Relaxed structures from a DFT study of these cases:
- Sn in place of one Ni atom in the top plane of the Ni-terminated δ-Ni2Si(100) surface; axes b < a < c
- Sn in place of one Ni atom 0.7 Å below the Ni-terminated δ-Ni2Si(100) surface; axes b < a < c
- Sn in place of one Ni atom 3.8 Å below the Ni-terminated δ-Ni2Si(100) surface; axes b < a < c
- Sn in place of one Ni atom 4.4 Å below the Ni-terminated δ-Ni2Si(100) surface; axes b < a < c

They can include metastable forms, forms that only their symmetry keeps from distorting, and reference structures, such as a clean host or a free molecule. Many lattices were held, and may come from another functional. Learned potentials proposed many of the starting structures, and made any amorphous part.

A slab (39 Ni, 20 Si and 1 Sn atoms), relaxed in rev-vdW-DF2 with the first 24 atoms held:
60
Lattice="7.9554 0 0 -3.4654 6.5672 0 0 0 25.6" pbc="T T F"
Ni 0.833 1.489 5.5
Ni -0.9 4.773 5.5
Ni 3.056 2.662 6.145
Ni 1.323 5.945 6.145
Si 6.811 0.446 6.372
Si 5.078 3.729 6.372
Si 2.833 0.446 6.732
Si 1.101 3.729 6.732
Ni -0.922 2.662 6.958
Ni -2.655 5.945 6.958
Ni 4.811 1.489 7.603
Ni 3.078 4.773 7.603
Ni 1.412 1.794 8.006
Ni -0.321 5.078 8.006
Ni 7.145 0.622 8.652
Ni 5.412 3.905 8.652
Si 3.39 2.838 8.878
Si 1.657 6.122 8.878
Si -0.588 2.838 9.238
Si -2.321 6.122 9.238
Ni 3.167 0.622 9.464
Ni 1.434 3.905 9.464
Ni 5.39 1.794 10.109
Ni 3.657 5.078 10.109
Ni 0.817 1.48 10.529
Ni -0.916 4.764 10.529
Ni 3.053 2.655 11.143
Ni 1.315 5.948 11.143
Si 6.806 0.445 11.395
Si 5.074 3.726 11.395
Si 2.821 0.44 11.743
Si 1.088 3.724 11.737
Ni -0.921 2.663 12.016
Ni -2.659 5.943 12.019
Ni 4.8 1.484 12.604
Ni 3.055 4.761 12.576
Ni 1.404 1.792 13.025
Ni -0.327 5.074 13.025
Ni 7.148 0.64 13.668
Ni 5.428 3.9 13.669
Si 3.392 2.849 13.893
Si 1.666 6.119 13.893
Si -0.607 2.829 14.319
Si -2.332 6.118 14.31
Ni 3.162 0.62 14.424
Ni 1.415 3.896 14.476
Ni 3.628 5.065 14.994
Ni 5.361 1.78 15.112
Ni 0.897 1.551 15.565
Ni -0.813 4.793 15.565
Ni 3.084 2.612 16.153
Ni 1.297 5.998 16.154
Si 6.826 0.406 16.48
Si 5.053 3.766 16.475
Si 2.773 0.415 16.694
Ni -2.656 5.946 16.741
Ni -0.951 2.648 16.806
Si 1.116 3.738 16.806
Ni 3.089 4.778 17.351
Sn 4.835 1.508 18.182

A slab (39 Ni, 20 Si and 1 Sn atoms), relaxed in rev-vdW-DF2 with the first 24 atoms held:
60
Lattice="7.9554 0 0 -3.4654 6.5672 0 0 0 25.6" pbc="T T F"
Ni 0.833 1.489 5.5
Ni -0.9 4.773 5.5
Ni 3.056 2.662 6.145
Ni 1.323 5.945 6.145
Si 6.811 0.446 6.372
Si 5.078 3.729 6.372
Si 2.833 0.446 6.732
Si 1.101 3.729 6.732
Ni -0.922 2.662 6.958
Ni -2.655 5.945 6.958
Ni 4.811 1.489 7.603
Ni 3.078 4.773 7.603
Ni 1.412 1.794 8.006
Ni -0.321 5.078 8.006
Ni 7.145 0.622 8.652
Ni 5.412 3.905 8.652
Si 3.39 2.838 8.878
Si 1.657 6.122 8.878
Si -0.588 2.838 9.238
Si -2.321 6.122 9.238
Ni 3.167 0.622 9.464
Ni 1.434 3.905 9.464
Ni 5.39 1.794 10.109
Ni 3.657 5.078 10.109
Ni 0.834 1.507 10.531
Ni -0.885 4.763 10.531
Ni 3.065 2.666 11.146
Ni 1.331 5.95 11.146
Si 6.816 0.462 11.371
Si 5.095 3.724 11.371
Si 2.839 0.449 11.752
Si 1.11 3.734 11.753
Ni -2.642 5.952 11.93
Ni -0.897 2.675 12.039
Ni 4.803 1.485 12.585
Ni 3.09 4.779 12.584
Ni 1.42 1.804 13.057
Ni -0.308 5.079 13.056
Ni 7.161 0.649 13.63
Ni 5.445 3.902 13.63
Si 3.422 2.857 13.9
Si 1.69 6.139 13.9
Si -2.318 6.122 14.172
Si -0.569 2.848 14.375
Ni 3.149 0.612 14.496
Ni 1.446 3.911 14.471
Ni 5.375 1.786 15.007
Ni 3.725 5.113 15.049
Ni 0.858 1.298 15.663
Ni -1.043 4.899 15.663
Ni 2.984 2.674 16.12
Ni 1.294 5.877 16.119
Si 6.728 0.419 16.591
Si 5.011 3.674 16.594
Ni -0.911 2.666 16.724
Si 2.913 0.486 16.807
Si 1.093 3.724 16.816
Ni 4.834 1.5 17.372
Ni 3.155 4.812 17.415
Sn -2.587 5.984 18.151

A slab (39 Ni, 20 Si and 1 Sn atoms), relaxed in rev-vdW-DF2 with the first 24 atoms held:
60
Lattice="7.9554 0 0 -3.4654 6.5672 0 0 0 25.6" pbc="T T F"
Ni 0.833 1.489 5.5
Ni -0.9 4.773 5.5
Ni 3.056 2.662 6.145
Ni 1.323 5.945 6.145
Si 6.811 0.446 6.372
Si 5.078 3.729 6.372
Si 2.833 0.446 6.732
Si 1.101 3.729 6.732
Ni -0.922 2.662 6.958
Ni -2.655 5.945 6.958
Ni 4.811 1.489 7.603
Ni 3.078 4.773 7.603
Ni 1.412 1.794 8.006
Ni -0.321 5.078 8.006
Ni 7.145 0.622 8.652
Ni 5.412 3.905 8.652
Si 3.39 2.838 8.878
Si 1.657 6.122 8.878
Si -0.588 2.838 9.238
Si -2.321 6.122 9.238
Ni 3.167 0.622 9.464
Ni 1.434 3.905 9.464
Ni 5.39 1.794 10.109
Ni 3.657 5.078 10.109
Ni 0.907 1.528 10.49
Ni -0.901 4.772 10.523
Si 6.857 0.47 11.203
Ni 3.093 2.682 11.178
Ni 1.341 5.955 11.169
Si 5.108 3.745 11.538
Si 2.861 0.444 11.751
Si 1.115 3.754 11.752
Ni -0.894 2.67 11.916
Ni -2.633 5.963 11.917
Ni 4.83 1.521 12.622
Ni 3.115 4.77 12.623
Ni 1.368 1.772 12.999
Ni -0.415 5.029 13.034
Ni 7.166 0.634 13.383
Si 3.283 2.782 13.731
Si 1.615 6.101 13.86
Si -0.61 2.814 14.197
Si -2.355 6.119 14.198
Ni 3.151 0.605 14.467
Ni 1.411 3.905 14.466
Ni 5.721 1.397 15.12
Ni 3.514 5.58 15.121
Ni -0.761 4.847 15.505
Ni 0.631 1.385 15.617
Sn 4.997 3.689 15.636
Ni 2.805 2.532 16.051
Ni 1.291 5.931 16.249
Si 2.768 0.395 16.842
Si 1.02 3.708 16.841
Si 6.732 0.407 17.051
Ni -1.032 2.75 17.082
Ni -2.647 5.81 17.082
Ni 4.686 1.632 17.435
Ni 3.123 4.594 17.435
Si 5.127 3.758 18.296

A slab (39 Ni, 20 Si and 1 Sn atoms), relaxed in rev-vdW-DF2 with the first 24 atoms held:
60
Lattice="7.9554 0 0 -3.4654 6.5672 0 0 0 25.6" pbc="T T F"
Ni 0.833 1.489 5.5
Ni -0.9 4.773 5.5
Ni 3.056 2.662 6.145
Ni 1.323 5.945 6.145
Si 6.811 0.446 6.372
Si 5.078 3.729 6.372
Si 2.833 0.446 6.732
Si 1.101 3.729 6.732
Ni -0.922 2.662 6.958
Ni -2.655 5.945 6.958
Ni 4.811 1.489 7.603
Ni 3.078 4.773 7.603
Ni 1.412 1.794 8.006
Ni -0.321 5.078 8.006
Ni 7.145 0.622 8.652
Ni 5.412 3.905 8.652
Si 3.39 2.838 8.878
Si 1.657 6.122 8.878
Si -0.588 2.838 9.238
Si -2.321 6.122 9.238
Ni 3.167 0.622 9.464
Ni 1.434 3.905 9.464
Ni 5.39 1.794 10.109
Ni 3.657 5.078 10.109
Ni 0.863 1.505 10.52
Ni -0.844 4.802 10.51
Ni 1.371 5.97 11.129
Ni 3.077 2.672 11.18
Si 5.12 3.751 11.174
Si 6.86 0.471 11.372
Si 2.846 0.469 11.767
Si 1.127 3.725 11.767
Ni -0.908 2.695 11.985
Ni -2.619 5.938 11.986
Ni 4.832 1.508 12.621
Ni 3.106 4.779 12.621
Ni -0.183 5.15 12.976
Ni 1.335 1.754 13.061
Ni 7.163 0.631 13.642
Sn 5.652 4.031 13.826
Si 3.265 2.772 13.855
Si 1.737 6.163 13.954
Ni 3.166 0.579 14.472
Ni 1.398 3.927 14.473
Si 0.986 0.085 14.968
Si -0.239 2.406 14.97
Ni 5.369 1.805 15.106
Ni 3.655 5.053 15.106
Ni -0.728 4.864 15.591
Ni 2.934 2.597 16.107
Ni 1.404 5.988 16.175
Si 2.845 0.319 16.872
Ni 0.87 1.509 16.916
Si 1.003 3.811 16.874
Ni -1.128 2.802 17.026
Si 4.763 3.563 16.984
Ni -2.656 5.697 17.026
Si 6.796 0.438 17.303
Ni 4.729 1.402 17.531
Ni 2.96 4.754 17.531

A slab (39 Ni, 20 Si and 1 Sn atoms), relaxed in rev-vdW-DF2 with the first 24 atoms held:
60
Lattice="7.9554 0 0 -3.4654 6.5672 0 0 0 25.6" pbc="T T F"
Ni 0.833 1.489 5.5
Ni -0.9 4.773 5.5
Ni 3.056 2.662 6.145
Ni 1.323 5.945 6.145
Si 6.811 0.446 6.372
Si 5.078 3.729 6.372
Si 2.833 0.446 6.732
Si 1.101 3.729 6.732
Ni -0.922 2.662 6.958
Ni -2.655 5.945 6.958
Ni 4.811 1.489 7.603
Ni 3.078 4.773 7.603
Ni 1.412 1.794 8.006
Ni -0.321 5.078 8.006
Ni 7.145 0.622 8.652
Ni 5.412 3.905 8.652
Si 3.39 2.838 8.878
Si 1.657 6.122 8.878
Si -0.588 2.838 9.238
Si -2.321 6.122 9.238
Ni 3.167 0.622 9.464
Ni 1.434 3.905 9.464
Ni 5.39 1.794 10.109
Ni 3.657 5.078 10.109
Ni 0.744 1.443 10.586
Ni -0.967 4.737 10.56
Ni 3.115 2.692 11.111
Ni 1.245 5.904 11.142
Si 6.72 0.398 11.466
Si 5.062 3.72 11.493
Si 2.746 0.566 11.653
Si 1.151 3.588 11.653
Ni -0.932 2.632 12.144
Ni -2.685 5.953 12.144
Ni 4.732 1.405 12.704
Ni 2.965 4.753 12.704
Ni 1.428 1.802 13.122
Sn -0.414 5.027 13.195
Ni 7.148 0.622 13.713
Ni 5.343 3.867 13.775
Si 3.323 2.802 14.079
Si 1.819 6.206 14.351
Si -0.725 2.672 14.63
Si -2.535 6.101 14.629
Ni 3.09 0.542 14.678
Ni 1.327 3.885 14.678
Ni 5.224 1.797 15.222
Ni 3.567 4.938 15.223
Ni 0.914 1.53 15.72
Ni -0.987 4.725 15.824
Ni 3.003 2.632 16.321
Ni 1.188 5.871 16.466
Si 2.717 0.435 17.027
Ni -0.998 2.518 16.965
Si 1.028 3.635 17.026
Ni -2.814 5.96 16.966
Si 4.986 3.679 17.076
Si 6.579 0.32 17.349
Ni 4.676 1.477 17.67
Ni 2.994 4.664 17.671
